Relaxed structures: P-31m Ta2N(0001) on P63/mmc Ti2AlC(0001)

1 cell of Ta2N(0001) on 3 of Ti2AlC(0001), with [2-1-10] along [1-100]; the film is strained by +0.1% and +0.1% in the plane and +0.0% along its normal. The learned potential PET-MAD placed the film on the substrate, for up to three pairs of terminations. DFT then relaxed up to 6 Å on each side of the interface, with the rest of the substrate held and the rest of the film rigid, and the same atoms of each slab alone.

The interface (6 Al, 6 C, 9 N, 18 Ta and 12 Ti atoms), relaxed in r2SCAN+rVV10:
51
Lattice="0 5.2862 0 -4.578 -2.6431 0 0 0 40.32" pbc="T T F"
Al -4.572 -0.883 7.151
Al -3.046 1.76 7.151
Al -1.52 4.403 7.151
Ti -4.577 0.881 9.383
Ti -1.525 0.881 9.383
Ti -3.051 3.524 9.383
C -3.051 -0.001 10.546
C -4.577 2.642 10.546
C -1.525 2.642 10.546
Ti -4.577 -0.881 11.693
Ti -3.051 1.762 11.693
Ti -1.525 4.405 11.693
Al -3.052 -1.762 13.942
Al -1.526 0.881 13.942
Al 0 3.524 13.942
Ti -1.528 -0.881 16.239
Ti -3.053 1.761 16.181
Ti 0 1.762 16.181
C -3.054 0 17.321
C -0.004 0 17.32
C -1.529 2.645 17.32
Ti -3.119 -1.8 18.542
Ti -4.516 0.844 18.543
Ti -1.528 0.956 18.542
N -4.577 -0.883 19.814
N -3.051 1.76 19.814
Ta -3.066 0.007 21.031
Ta -4.563 2.65 21.03
Ta -1.525 2.625 21.03
N -1.526 4.404 22.244
Ta -3.061 -1.765 23.438
Ta -4.575 0.879 23.438
Ta -1.528 0.89 23.437
N -3.051 1.763 24.692
N 0 1.76 24.692
Ta -3.049 -0.002 25.943
Ta -4.575 2.641 25.945
Ta -1.523 2.641 25.944
N -1.523 4.403 27.156
Ta -4.576 0.879 28.37
Ta -1.523 0.88 28.37
Ta -3.05 3.523 28.37
N -4.576 -0.882 29.613
N -3.049 1.762 29.614
Ta -3.044 -0.007 30.848
Ta -1.524 2.644 30.85
Ta 0 5.282 30.851
N -1.52 4.407 32.051
Ta -3.087 -1.782 33.206
Ta -4.513 0.857 33.2
Ta -1.519 0.949 33.195

The strained slab of P-31m Ta2N(0001) alone (9 N and 18 Ta atoms), relaxed in r2SCAN+rVV10:
27
Lattice="0 5.2862 0 -4.578 -2.6431 0 0 0 26.88" pbc="T T F"
N -3.059 1.76 6.871
N -0.006 1.762 6.871
Ta -4.546 -2.62 7.791
Ta -3.096 0.02 7.792
Ta -1.534 2.598 7.792
N -1.532 -0.882 9.048
Ta -3.069 -1.768 10.22
Ta -1.533 0.893 10.219
Ta 0 3.52 10.22
N -3.056 1.76 11.479
N -0.004 1.76 11.479
Ta -3.055 -0.003 12.732
Ta -1.529 2.641 12.732
Ta -0.003 5.284 12.733
N -1.528 4.402 13.945
Ta -3.056 -1.764 15.158
Ta -1.529 0.879 15.159
Ta -0.003 3.522 15.159
N -3.055 1.761 16.402
N -0.003 1.76 16.402
Ta -3.049 -0.007 17.636
Ta -1.53 2.643 17.639
Ta -0.005 5.282 17.64
N -1.525 -0.88 18.839
Ta -3.093 -1.783 19.995
Ta -4.519 0.856 19.989
Ta -1.525 0.949 19.983

The interface (6 Al, 6 C, 9 N, 18 Ta and 12 Ti atoms), relaxed in r2SCAN+rVV10:
51
Lattice="0 5.2862 0 -4.578 -2.6431 0 0 0 40.32" pbc="T T F"
Al -4.572 -0.883 6.649
Al -3.046 1.76 6.649
Al -1.52 4.403 6.649
Ti -4.577 0.881 8.882
Ti -1.525 0.881 8.882
Ti -3.051 3.524 8.882
C -3.051 -0.001 10.045
C -4.577 2.642 10.045
C -1.525 2.642 10.045
Ti -4.577 -0.881 11.191
Ti -3.051 1.762 11.191
Ti -1.525 4.405 11.191
Al -3.052 -1.762 13.44
Al -1.526 0.881 13.44
Al 0 3.524 13.44
Ti -3.053 1.757 15.683
Ti -0.002 1.76 15.719
Ti -1.528 4.4 15.722
C -3.055 -0.007 16.836
C -0.006 0 16.836
C -1.527 2.641 16.833
Ti -4.522 0.908 18.035
Ti -1.583 0.913 18.031
Ti -3.059 3.454 18.032
N -3.052 1.759 19.298
Ta -3.05 0.019 20.53
Ta -4.556 2.633 20.536
Ta -1.541 2.631 20.52
N -4.577 -0.876 21.75
Ta -3.054 -1.755 22.95
Ta -1.533 0.892 22.944
Ta -0.002 3.537 22.943
N -1.526 -0.871 24.194
N -3.056 1.768 24.189
Ta -3.055 0.007 25.438
Ta -0.003 0.007 25.437
Ta -1.528 2.65 25.436
N -0.002 1.769 26.649
Ta -3.055 -1.755 27.863
Ta -1.53 0.889 27.863
Ta -0.003 3.532 27.863
N -1.528 -0.873 29.109
N -3.056 1.771 29.111
Ta -3.047 0.007 30.354
Ta -0.007 0.001 30.355
Ta -1.532 2.651 30.353
N -4.577 -0.871 31.528
Ta -1.55 0.854 32.734
Ta -3.01 3.533 32.738
Ta -0.02 3.58 32.732
N -1.527 -0.87 33.698

The strained slab of P-31m Ta2N(0001) alone (9 N and 18 Ta atoms), relaxed in r2SCAN+rVV10:
27
Lattice="0 5.2862 0 -4.578 -2.6431 0 0 0 28" pbc="T T F"
N -3.05 1.748 6.936
Ta -3.035 0.035 7.915
Ta -4.551 2.596 7.919
Ta -1.577 2.637 7.915
N -0.002 1.757 9.133
Ta -4.576 0.88 10.289
Ta -1.532 0.881 10.29
Ta -3.055 3.516 10.291
N -3.054 1.756 11.535
N -1.528 4.401 11.545
Ta -3.055 -0.005 12.789
Ta -1.529 2.638 12.788
Ta -0.004 5.281 12.788
N -0.003 1.757 14.001
Ta -1.531 0.877 15.214
Ta -3.056 3.52 15.215
Ta -0.004 3.52 15.215
N -3.057 1.759 16.463
N -1.529 4.401 16.46
Ta -3.048 -0.005 17.705
Ta -1.533 2.639 17.705
Ta -0.007 5.276 17.706
N 0 1.761 18.879
Ta -1.551 0.842 20.086
Ta -3.011 3.521 20.089
Ta -0.021 3.568 20.083
N -1.528 -0.882 21.049

The interface (6 Al, 6 C, 9 N, 18 Ta and 12 Ti atoms), relaxed in r2SCAN+rVV10:
51
Lattice="0 5.2862 0 -4.578 -2.6431 0 0 0 40.32" pbc="T T F"
Al -4.572 -0.883 6.676
Al -3.046 1.76 6.676
Al -1.52 4.403 6.676
Ti -4.577 0.881 8.909
Ti -1.525 0.881 8.909
Ti -3.051 3.524 8.909
C -3.051 -0.001 10.072
C -4.577 2.642 10.072
C -1.525 2.642 10.072
Ti -4.577 -0.881 11.218
Ti -3.051 1.762 11.218
Ti -1.525 4.405 11.218
Al -3.052 -1.762 13.467
Al -1.526 0.881 13.467
Al 0 3.524 13.467
Ti -1.537 -0.878 15.745
Ti -3.061 1.768 15.745
Ti -0.008 1.765 15.746
C -3.064 0.004 16.867
C -0.011 0.006 16.868
C -1.538 2.648 16.87
Ti -3.063 -1.758 18.099
Ti -1.541 0.884 18.091
Ti -0.012 3.533 18.091
Ta -3.045 1.697 20.511
Ta -0.037 1.775 20.501
Ta -1.475 4.419 20.511
N -3.046 3.511 21.722
Ta -3.05 -0.022 22.913
Ta -4.567 2.637 22.913
Ta -1.52 2.63 22.91
N -4.573 0.869 24.147
N -1.522 0.868 24.148
Ta -3.047 1.75 25.393
Ta -0.002 1.753 25.398
Ta -1.522 4.392 25.393
N -3.047 3.511 26.603
Ta -3.047 -0.012 27.816
Ta -4.575 2.631 27.816
Ta -1.522 2.63 27.817
N -4.574 0.87 29.068
N -1.522 0.869 29.068
Ta -4.574 -0.896 30.301
Ta -3.048 1.745 30.306
Ta -1.518 4.393 30.304
N -3.043 3.516 31.488
Ta -3.048 0.034 32.712
Ta -1.484 2.615 32.721
Ta -0.026 5.261 32.716
N -4.572 0.876 33.661
N -1.522 0.869 33.66

The strained slab of P-31m Ta2N(0001) alone (9 N and 18 Ta atoms), relaxed in r2SCAN+rVV10:
27
Lattice="0 5.2862 0 -4.578 -2.6431 0 0 0 26.88" pbc="T T F"
Ta -3.061 1.659 6.894
Ta -0.064 1.782 6.858
Ta -1.456 4.438 6.894
N -3.072 -1.768 8.004
Ta -3.082 -0.016 9.244
Ta -0.016 0.007 9.244
Ta -1.565 2.648 9.245
N -1.55 0.881 10.479
N -0.027 3.519 10.479
Ta -1.556 -0.883 11.722
Ta -3.081 1.763 11.722
Ta -0.031 1.763 11.736
N -3.075 -1.767 12.932
Ta -3.075 -0.004 14.146
Ta -0.025 -0.004 14.146
Ta -1.55 2.639 14.146
N -1.55 0.878 15.397
N -0.024 3.522 15.398
Ta -1.546 -0.884 16.634
Ta -3.076 1.754 16.636
Ta -0.024 1.756 16.631
N -3.071 -1.762 17.818
Ta -3.076 0.042 19.042
Ta -0.054 -0.017 19.046
Ta -1.512 2.624 19.051
N -1.55 0.878 19.989
N -0.022 3.528 19.99
